Relaxed crystal structures

LaCoGe3 (I4mm), relaxed in PBE:
{"group": "I4mm", "cell": {"a": 4.366, "c": 9.935}, "sites": [["La", "2a", 0, 0, 0], ["Co", "2a", 0, 0, 0.3344], ["Ge", "2a", 0, 0, 0.5667], ["Ge", "4b", 0, 0.5, 0.2417]]}

Ta2OsIrGe2 (P-4m2), relaxed in PBE:
{"group": "P-4m2", "cell": {"a": 4.269, "c": 6.027}, "sites": [["Os", "1a", 0, 0, 0], ["Ir", "1c", 0.5, 0.5, 0.5], ["Ta", "2g", 0, 0.5, 0.2509], ["Ge", "2g", 0, 0.5, 0.7569]]}

HfTa4Ge3B (P-31m), no spin, relaxed in PBE:
{"group": "P-31m", "cell": {"a": 7.771, "c": 5.418}, "sites": [["Hf", "2c", "1/3", "2/3", 0], ["Ta", "2d", "1/3", "2/3", 0.5], ["Ta", "6k", 0.2421, 0, 0.249], ["Ge", "6k", 0.5991, 0, 0.2576], ["B", "1a", 0, 0, 0], ["B", "1b", 0, 0, 0.5]]}

Ta4NbGe3B (P-31m), no spin, relaxed in PBE:
{"group": "P-31m", "cell": {"a": 7.737, "c": 5.354}, "sites": [["Nb", "2c", "1/3", "2/3", 0], ["Ta", "2d", "1/3", "2/3", 0.5], ["Ta", "6k", 0.2429, 0, 0.2513], ["Ge", "6k", 0.5982, 0, 0.2497], ["B", "1a", 0, 0, 0], ["B", "1b", 0, 0, 0.5]]}

HfTa4Ge3B (Cmcm), relaxed in PBE:
{"group": "Cmcm", "cell": {"a": 13.441, "b": 7.844, "c": 5.38}, "sites": [["Hf", "4c", 0, 0.251, 0.25], ["Ta", "8g", 0.1212, 0.884, 0.25], ["Ta", "8e", 0.3332, 0, 0], ["Ge", "4c", 0, 0.6061, 0.25], ["Ge", "8g", 0.2973, 0.7024, 0.25], ["B", "4a", 0, 0, 0]]}
